Relaxed structures from a DFT study of Mo((CH3)3CNH)(NH3) adsorbed on Mo/N-terminated β-Mo2N(001)

They can include metastable forms and reference structures, such as a clean host or a free molecule. Learned potentials proposed many of the starting structures, and made any amorphous part.

A slab (C4H13Mo73N38), relaxed in rev-vdW-DF2 with the first 72 atoms held:
128
Lattice="12.0037 0 0 -3.0009 9.0027 0 0 0 30" pbc="T T F"
Mo 1.511 1.5 6
Mo 7.512 1.5 6
Mo -1.49 4.501 6
Mo 4.511 4.501 6
Mo 1.51 7.502 6
Mo 7.512 7.502 6
N 0.01 0 6.094
N 6.012 0 6.094
N 3.011 3.001 6.094
N 9.013 3.001 6.094
N 0.01 6.002 6.094
N 6.012 6.002 6.094
Mo 4.511 1.5 6.189
Mo 10.513 1.5 6.189
Mo 1.511 4.501 6.189
Mo 7.512 4.501 6.189
Mo -1.49 7.502 6.189
Mo 4.511 7.502 6.189
Mo 3.011 0 7.997
Mo 9.013 0 7.997
Mo 0.01 3.001 7.997
Mo 6.012 3.001 7.997
Mo 3.011 6.002 7.997
Mo 9.013 6.002 7.997
N 1.511 1.5 8.091
N 7.512 1.5 8.091
N -1.49 4.501 8.091
N 4.511 4.501 8.091
N 1.51 7.502 8.091
N 7.512 7.502 8.091
Mo 0.01 0 8.185
Mo 6.012 0 8.185
Mo 3.011 3.001 8.185
Mo 9.013 3.001 8.185
Mo 0.01 6.002 8.185
Mo 6.012 6.002 8.185
Mo 4.511 1.5 9.993
Mo 10.513 1.5 9.993
Mo 1.511 4.501 9.993
Mo 7.512 4.501 9.993
Mo -1.49 7.502 9.993
Mo 4.511 7.502 9.993
N 3.011 0 10.088
N 9.013 0 10.088
N 0.01 3.001 10.088
N 6.012 3.001 10.088
N 3.011 6.002 10.088
N 9.013 6.002 10.088
Mo 1.511 1.5 10.182
Mo 7.512 1.5 10.182
Mo -1.49 4.501 10.182
Mo 4.511 4.501 10.182
Mo 1.51 7.502 10.182
Mo 7.512 7.502 10.182
Mo 0.01 0 11.99
Mo 6.012 0 11.99
Mo 3.011 3.001 11.99
Mo 9.013 3.001 11.99
Mo 0.01 6.002 11.99
Mo 6.012 6.002 11.99
N 4.511 1.5 12.084
N 10.513 1.5 12.084
N 1.511 4.501 12.084
N 7.512 4.501 12.084
N -1.49 7.502 12.084
N 4.511 7.502 12.084
Mo 3.011 0 12.178
Mo 9.013 0 12.178
Mo 0.01 3.001 12.178
Mo 6.012 3.001 12.178
Mo 3.011 6.002 12.178
Mo 9.013 6.002 12.178
N 2.991 3.008 14.026
N -0.007 6.033 14.05
N 0.006 0.003 14.053
Mo 7.546 1.46 14.127
N 9.019 3.001 14.056
N 6.02 5.981 14.057
N 3.022 9 14.062
Mo 1.523 1.509 14.15
Mo 4.478 1.494 14.232
Mo -1.495 4.513 14.156
Mo 1.5 4.535 14.248
Mo 4.499 4.477 14.176
Mo 7.574 4.561 14.236
Mo 1.515 7.521 14.152
Mo 4.52 7.491 14.25
Mo 7.525 7.492 14.157
Mo 10.504 1.497 14.259
Mo -1.522 7.487 14.264
Mo -0.011 3.002 15.988
Mo 0.026 5.962 16.041
Mo 3.024 6.018 16.002
Mo 9.004 5.993 15.991
Mo 6.014 8.985 16
Mo 8.968 9.002 16.047
Mo 3.047 0.023 16.1
Mo 5.972 0.098 16.073
Mo 6.01 2.921 16.058
Mo 3.021 2.955 16.125
Mo 9.024 3.019 16.054
Mo 6.01 6.033 16.055
N 1.427 1.511 16.279
N 7.591 1.483 16.285
N -1.495 4.519 16.344
N 4.521 4.551 16.323
N 1.532 7.475 16.276
N 7.523 7.486 16.348
Mo 4.436 1.976 17.799
N 3.563 0.124 18.268
H 1.226 8.341 18.307
H 0.911 0.945 18.718
H 4.772 4.462 18.709
H -1.587 7.478 18.65
N 4.739 3.623 19.311
H 2.047 2.087 19.445
C 2.716 -0.001 19.501
C 1.627 1.071 19.544
H -0.157 6.82 19.487
C -0.927 7.61 19.524
H 5.629 3.579 19.817
H 3.981 3.76 19.991
H -1.52 7.467 20.441
H 1.076 1.011 20.494
C 3.641 0.148 20.723
H 4.111 1.145 20.742
H 1.446 8.401 20.695
H 3.078 0.016 21.66

A slab (C4H13Mo73N38), relaxed in rev-vdW-DF2 with the first 72 atoms held:
128
Lattice="12.0037 0 0 -3.0009 9.0027 0 0 0 30" pbc="T T F"
Mo 1.511 1.5 6
Mo 7.512 1.5 6
Mo -1.49 4.501 6
Mo 4.511 4.501 6
Mo 1.51 7.502 6
Mo 7.512 7.502 6
N 0.01 0 6.094
N 6.012 0 6.094
N 3.011 3.001 6.094
N 9.013 3.001 6.094
N 0.01 6.002 6.094
N 6.012 6.002 6.094
Mo 4.511 1.5 6.189
Mo 10.513 1.5 6.189
Mo 1.511 4.501 6.189
Mo 7.512 4.501 6.189
Mo -1.49 7.502 6.189
Mo 4.511 7.502 6.189
Mo 3.011 0 7.997
Mo 9.013 0 7.997
Mo 0.01 3.001 7.997
Mo 6.012 3.001 7.997
Mo 3.011 6.002 7.997
Mo 9.013 6.002 7.997
N 1.511 1.5 8.091
N 7.512 1.5 8.091
N -1.49 4.501 8.091
N 4.511 4.501 8.091
N 1.51 7.502 8.091
N 7.512 7.502 8.091
Mo 0.01 0 8.185
Mo 6.012 0 8.185
Mo 3.011 3.001 8.185
Mo 9.013 3.001 8.185
Mo 0.01 6.002 8.185
Mo 6.012 6.002 8.185
Mo 4.511 1.5 9.993
Mo 10.513 1.5 9.993
Mo 1.511 4.501 9.993
Mo 7.512 4.501 9.993
Mo -1.49 7.502 9.993
Mo 4.511 7.502 9.993
N 3.011 0 10.088
N 9.013 0 10.088
N 0.01 3.001 10.088
N 6.012 3.001 10.088
N 3.011 6.002 10.088
N 9.013 6.002 10.088
Mo 1.511 1.5 10.182
Mo 7.512 1.5 10.182
Mo -1.49 4.501 10.182
Mo 4.511 4.501 10.182
Mo 1.51 7.502 10.182
Mo 7.512 7.502 10.182
Mo 0.01 0 11.99
Mo 6.012 0 11.99
Mo 3.011 3.001 11.99
Mo 9.013 3.001 11.99
Mo 0.01 6.002 11.99
Mo 6.012 6.002 11.99
N 4.511 1.5 12.084
N 10.513 1.5 12.084
N 1.511 4.501 12.084
N 7.512 4.501 12.084
N -1.49 7.502 12.084
N 4.511 7.502 12.084
Mo 3.011 0 12.178
Mo 9.013 0 12.178
Mo 0.01 3.001 12.178
Mo 6.012 3.001 12.178
Mo 3.011 6.002 12.178
Mo 9.013 6.002 12.178
N 9.018 3.004 14.019
N 0.031 5.988 14.043
N -2.978 8.997 14.05
N 6.021 0.003 14.065
Mo 1.536 1.468 14.111
N 3.014 2.994 14.053
Mo 10.476 4.524 14.063
N 6.01 6.007 14.063
Mo 7.544 1.509 14.174
Mo 10.456 1.463 14.237
Mo 4.504 4.499 14.167
Mo 1.588 4.563 14.23
Mo -1.487 7.492 14.248
Mo 1.533 7.487 14.16
Mo 7.515 7.522 14.169
Mo 4.504 1.487 14.267
Mo 7.521 4.505 14.264
Mo 4.487 7.481 14.261
Mo 9.069 0.043 16.043
Mo 6 2.991 15.985
Mo 3.014 5.977 15.999
Mo 9.033 6.014 15.975
Mo 0.033 6.054 16.039
Mo 0.022 8.986 15.994
Mo 11.875 0.01 16.104
Mo 9.024 2.935 16.133
Mo 3.049 3.016 16.061
Mo 6.021 5.979 16.051
Mo 2.979 8.996 16.064
N 1.581 1.455 16.228
Mo -0.05 2.956 16.16
N -1.49 4.56 16.176
N 7.469 1.48 16.308
N 7.481 7.45 16.343
N 4.524 4.506 16.356
N 1.545 7.479 16.351
Mo 11.117 1.776 17.925
N 9.211 2.63 18.284
H 8.963 5.457 18.337
H 8.567 1.839 18.448
H 1.687 1.353 18.527
H 6.971 4.059 18.738
H -1.404 4.912 18.829
C 9.546 4.961 19.142
N 0.924 1.458 19.218
C 8.973 3.575 19.427
C 7.46 3.68 19.652
H 0.925 0.62 19.808
H 1.161 2.269 19.803
H 7.025 2.697 19.894
H 9.461 5.601 20.035
H 7.233 4.371 20.478
H 10.741 2.975 20.566
C 9.644 2.999 20.687
H 9.293 1.974 20.882
H 9.422 3.616 21.571

A slab (C4H13Mo73N38), relaxed in rev-vdW-DF2 with the first 72 atoms held:
128
Lattice="12.0037 0 0 -3.0009 9.0027 0 0 0 30" pbc="T T F"
Mo 1.511 1.5 6
Mo 7.512 1.5 6
Mo -1.49 4.501 6
Mo 4.511 4.501 6
Mo 1.51 7.502 6
Mo 7.512 7.502 6
N 0.01 0 6.094
N 6.012 0 6.094
N 3.011 3.001 6.094
N 9.013 3.001 6.094
N 0.01 6.002 6.094
N 6.012 6.002 6.094
Mo 4.511 1.5 6.189
Mo 10.513 1.5 6.189
Mo 1.511 4.501 6.189
Mo 7.512 4.501 6.189
Mo -1.49 7.502 6.189
Mo 4.511 7.502 6.189
Mo 3.011 0 7.997
Mo 9.013 0 7.997
Mo 0.01 3.001 7.997
Mo 6.012 3.001 7.997
Mo 3.011 6.002 7.997
Mo 9.013 6.002 7.997
N 1.511 1.5 8.091
N 7.512 1.5 8.091
N -1.49 4.501 8.091
N 4.511 4.501 8.091
N 1.51 7.502 8.091
N 7.512 7.502 8.091
Mo 0.01 0 8.185
Mo 6.012 0 8.185
Mo 3.011 3.001 8.185
Mo 9.013 3.001 8.185
Mo 0.01 6.002 8.185
Mo 6.012 6.002 8.185
Mo 4.511 1.5 9.993
Mo 10.513 1.5 9.993
Mo 1.511 4.501 9.993
Mo 7.512 4.501 9.993
Mo -1.49 7.502 9.993
Mo 4.511 7.502 9.993
N 3.011 0 10.088
N 9.013 0 10.088
N 0.01 3.001 10.088
N 6.012 3.001 10.088
N 3.011 6.002 10.088
N 9.013 6.002 10.088
Mo 1.511 1.5 10.182
Mo 7.512 1.5 10.182
Mo -1.49 4.501 10.182
Mo 4.511 4.501 10.182
Mo 1.51 7.502 10.182
Mo 7.512 7.502 10.182
Mo 0.01 0 11.99
Mo 6.012 0 11.99
Mo 3.011 3.001 11.99
Mo 9.013 3.001 11.99
Mo 0.01 6.002 11.99
Mo 6.012 6.002 11.99
N 4.511 1.5 12.084
N 10.513 1.5 12.084
N 1.511 4.501 12.084
N 7.512 4.501 12.084
N -1.49 7.502 12.084
N 4.511 7.502 12.084
Mo 3.011 0 12.178
Mo 9.013 0 12.178
Mo 0.01 3.001 12.178
Mo 6.012 3.001 12.178
Mo 3.011 6.002 12.178
Mo 9.013 6.002 12.178
N -2.99 8.999 14.043
N 3.013 8.99 14.04
Mo 1.502 1.515 14.128
N 3.003 3 14.059
N 9.018 2.99 14.056
Mo 4.479 4.514 14.125
N -0.002 6.016 14.05
N 6.03 5.979 14.051
Mo 7.505 1.481 14.161
Mo 1.515 4.521 14.246
Mo 7.568 4.536 14.241
Mo 10.497 4.509 14.154
Mo 1.518 7.51 14.15
Mo 4.534 7.476 14.236
Mo 7.532 7.501 14.157
Mo 4.518 1.484 14.263
Mo 10.518 1.495 14.262
Mo -1.523 7.467 14.257
Mo 0.006 3.005 15.981
Mo 0.022 5.942 16.045
Mo 3.012 5.988 15.998
Mo 6.017 6.025 16.045
Mo 9.006 5.982 15.984
Mo 6.009 9.002 15.998
Mo 2.976 0.029 16.075
Mo 3.103 2.987 16.073
Mo 6.009 3.036 16.065
Mo 9.047 2.998 16.055
Mo 2.98 8.988 16.122
Mo 8.995 8.995 16.057
N 1.474 1.546 16.238
N 7.59 1.485 16.293
N -1.502 4.505 16.342
N 4.531 4.563 16.293
N 1.5 7.42 16.288
N 7.524 7.492 16.327
Mo 4.816 1.427 17.631
N 3.143 0.203 18.249
H 0.2 0.476 18.231
H -2.141 7.791 18.527
H 0.603 8.303 18.452
H 1.625 2.45 18.683
C -2.256 8.805 18.939
C 2.109 0.414 19.31
H 6.902 1.622 19.319
N 5.919 1.537 19.605
C 1.936 1.909 19.59
H 9.083 8.753 19.817
H 2.882 2.356 19.939
H 5.84 0.715 20.212
H 5.688 2.374 20.15
H 1.17 2.07 20.366
H -0.278 7.63 20.413
C -0.391 8.713 20.583
H 3.588 0.117 20.887
H -1.092 8.858 21.418

A slab (C4H13Mo73N38), relaxed in rev-vdW-DF2 with the first 72 atoms held:
128
Lattice="12.0037 0 0 -3.0009 9.0027 0 0 0 30" pbc="T T F"
Mo 1.511 1.5 6
Mo 7.512 1.5 6
Mo -1.49 4.501 6
Mo 4.511 4.501 6
Mo 1.51 7.502 6
Mo 7.512 7.502 6
N 0.01 0 6.094
N 6.012 0 6.094
N 3.011 3.001 6.094
N 9.013 3.001 6.094
N 0.01 6.002 6.094
N 6.012 6.002 6.094
Mo 4.511 1.5 6.189
Mo 10.513 1.5 6.189
Mo 1.511 4.501 6.189
Mo 7.512 4.501 6.189
Mo -1.49 7.502 6.189
Mo 4.511 7.502 6.189
Mo 3.011 0 7.997
Mo 9.013 0 7.997
Mo 0.01 3.001 7.997
Mo 6.012 3.001 7.997
Mo 3.011 6.002 7.997
Mo 9.013 6.002 7.997
N 1.511 1.5 8.091
N 7.512 1.5 8.091
N -1.49 4.501 8.091
N 4.511 4.501 8.091
N 1.51 7.502 8.091
N 7.512 7.502 8.091
Mo 0.01 0 8.185
Mo 6.012 0 8.185
Mo 3.011 3.001 8.185
Mo 9.013 3.001 8.185
Mo 0.01 6.002 8.185
Mo 6.012 6.002 8.185
Mo 4.511 1.5 9.993
Mo 10.513 1.5 9.993
Mo 1.511 4.501 9.993
Mo 7.512 4.501 9.993
Mo -1.49 7.502 9.993
Mo 4.511 7.502 9.993
N 3.011 0 10.088
N 9.013 0 10.088
N 0.01 3.001 10.088
N 6.012 3.001 10.088
N 3.011 6.002 10.088
N 9.013 6.002 10.088
Mo 1.511 1.5 10.182
Mo 7.512 1.5 10.182
Mo -1.49 4.501 10.182
Mo 4.511 4.501 10.182
Mo 1.51 7.502 10.182
Mo 7.512 7.502 10.182
Mo 0.01 0 11.99
Mo 6.012 0 11.99
Mo 3.011 3.001 11.99
Mo 9.013 3.001 11.99
Mo 0.01 6.002 11.99
Mo 6.012 6.002 11.99
N 4.511 1.5 12.084
N 10.513 1.5 12.084
N 1.511 4.501 12.084
N 7.512 4.501 12.084
N -1.49 7.502 12.084
N 4.511 7.502 12.084
Mo 3.011 0 12.178
Mo 9.013 0 12.178
Mo 0.01 3.001 12.178
Mo 6.012 3.001 12.178
Mo 3.011 6.002 12.178
Mo 9.013 6.002 12.178
N 2.998 3.007 14.05
N -0.011 6.015 14.043
N 3.005 9 14.02
N 0.007 0.006 14.053
Mo 1.485 1.532 14.111
N 9.004 2.998 14.065
N 6.013 5.997 14.063
Mo 1.548 7.479 14.064
Mo 4.568 1.538 14.237
Mo 7.481 1.492 14.174
Mo 1.507 4.512 14.248
Mo 4.509 4.482 14.169
Mo 10.49 4.516 14.16
Mo -1.568 7.441 14.23
Mo 7.52 7.505 14.167
Mo 10.52 1.514 14.267
Mo 7.537 4.523 14.262
Mo 4.503 7.499 14.264
Mo 9.025 0.01 15.985
Mo -0.001 3.017 15.994
Mo 5.956 2.958 16.043
Mo -0.013 5.95 16.039
Mo 2.99 5.989 15.975
Mo 9.009 6.027 15.999
Mo 6 0.066 16.134
Mo 3.15 2.992 16.104
Mo 9.045 3.008 16.064
Mo 6.002 6.024 16.051
Mo 8.974 8.988 16.061
Mo 3.071 0.044 16.158
N 1.44 1.546 16.228
N 1.51 7.443 16.177
N 7.555 1.521 16.307
N 4.542 4.554 16.343
N 10.479 4.525 16.351
N 7.499 7.498 16.356
Mo 3.905 1.226 17.923
N 5.813 0.376 18.284
H 6.457 1.167 18.445
H 3.027 6.547 18.352
H 1.331 1.642 18.526
H 5.04 7.924 18.727
H 1.402 7.118 18.85
N 2.093 1.531 19.218
C 2.457 7.057 19.158
C 3.049 8.438 19.431
C 4.563 8.315 19.642
H 1.856 0.715 19.794
H 2.09 2.363 19.816
H 8.013 0.292 19.874
H 2.538 6.422 20.054
H 4.789 7.627 20.472
H 4.301 0.065 20.583
C 5.399 0.026 20.693
H 5.765 1.048 20.878
H 2.621 8.414 21.579

A slab (C4H13Mo73N38), relaxed in rev-vdW-DF2 with the first 72 atoms held:
128
Lattice="12.0037 0 0 -3.0009 9.0027 0 0 0 30" pbc="T T F"
Mo 1.511 1.5 6
Mo 7.512 1.5 6
Mo -1.49 4.501 6
Mo 4.511 4.501 6
Mo 1.51 7.502 6
Mo 7.512 7.502 6
N 0.01 0 6.094
N 6.012 0 6.094
N 3.011 3.001 6.094
N 9.013 3.001 6.094
N 0.01 6.002 6.094
N 6.012 6.002 6.094
Mo 4.511 1.5 6.189
Mo 10.513 1.5 6.189
Mo 1.511 4.501 6.189
Mo 7.512 4.501 6.189
Mo -1.49 7.502 6.189
Mo 4.511 7.502 6.189
Mo 3.011 0 7.997
Mo 9.013 0 7.997
Mo 0.01 3.001 7.997
Mo 6.012 3.001 7.997
Mo 3.011 6.002 7.997
Mo 9.013 6.002 7.997
N 1.511 1.5 8.091
N 7.512 1.5 8.091
N -1.49 4.501 8.091
N 4.511 4.501 8.091
N 1.51 7.502 8.091
N 7.512 7.502 8.091
Mo 0.01 0 8.185
Mo 6.012 0 8.185
Mo 3.011 3.001 8.185
Mo 9.013 3.001 8.185
Mo 0.01 6.002 8.185
Mo 6.012 6.002 8.185
Mo 4.511 1.5 9.993
Mo 10.513 1.5 9.993
Mo 1.511 4.501 9.993
Mo 7.512 4.501 9.993
Mo -1.49 7.502 9.993
Mo 4.511 7.502 9.993
N 3.011 0 10.088
N 9.013 0 10.088
N 0.01 3.001 10.088
N 6.012 3.001 10.088
N 3.011 6.002 10.088
N 9.013 6.002 10.088
Mo 1.511 1.5 10.182
Mo 7.512 1.5 10.182
Mo -1.49 4.501 10.182
Mo 4.511 4.501 10.182
Mo 1.51 7.502 10.182
Mo 7.512 7.502 10.182
Mo 0.01 0 11.99
Mo 6.012 0 11.99
Mo 3.011 3.001 11.99
Mo 9.013 3.001 11.99
Mo 0.01 6.002 11.99
Mo 6.012 6.002 11.99
N 4.511 1.5 12.084
N 10.513 1.5 12.084
N 1.511 4.501 12.084
N 7.512 4.501 12.084
N -1.49 7.502 12.084
N 4.511 7.502 12.084
Mo 3.011 0 12.178
Mo 9.013 0 12.178
Mo 0.01 3.001 12.178
Mo 6.012 3.001 12.178
Mo 3.011 6.002 12.178
Mo 9.013 6.002 12.178
N -0.005 0.028 14.048
N 9.008 3.002 14.048
N -0.009 6.012 14.029
N 3.023 2.995 14.067
Mo -1.476 4.513 14.139
Mo 4.537 4.466 14.137
N 6.019 5.998 14.056
N 3.02 8.98 14.055
Mo 1.52 1.513 14.152
Mo 7.527 1.493 14.158
Mo 1.483 4.503 14.225
Mo 1.497 7.478 14.172
Mo 7.507 7.512 14.151
Mo 4.571 7.556 14.238
Mo 4.518 1.49 14.251
Mo 10.479 1.479 14.261
Mo 7.504 4.492 14.262
Mo -1.497 7.531 14.251
Mo 3.017 0.02 15.998
Mo 6.004 2.979 16.001
Mo 8.992 6.003 15.983
Mo -2.972 8.96 16.039
Mo 5.997 8.981 15.987
Mo 6.019 0.032 16.052
Mo 0.032 3.026 16.058
Mo 8.982 2.997 16.05
Mo 2.953 3.107 16.084
Mo 0.064 5.947 16.147
Mo 3.002 5.91 16.052
Mo 6.028 6.018 16.055
N 1.525 1.478 16.279
N 7.528 1.488 16.342
N 4.587 4.486 16.289
N 10.438 4.524 16.257
N 7.509 7.521 16.339
N 1.524 7.568 16.313
Mo 1.404 4.926 17.85
N 0.413 3.11 18.234
H 1.022 2.286 18.3
H 10.01 1.782 18.448
H 9.587 3.546 18.419
H 1.941 7.468 18.528
C 10.035 2.726 19.017
N 1.945 6.666 19.182
C -0.525 3.076 19.412
H -0.798 5.246 19.396
H 2.886 6.619 19.587
H -0.028 1.012 19.893
H 9.407 2.611 19.914
H 1.275 6.874 19.932
C -0.524 4.445 20.109
C -0.007 2.002 20.377
H 0.467 4.657 20.547
H 1.03 2.22 20.68
H -1.259 4.465 20.929
H -0.63 1.952 21.282
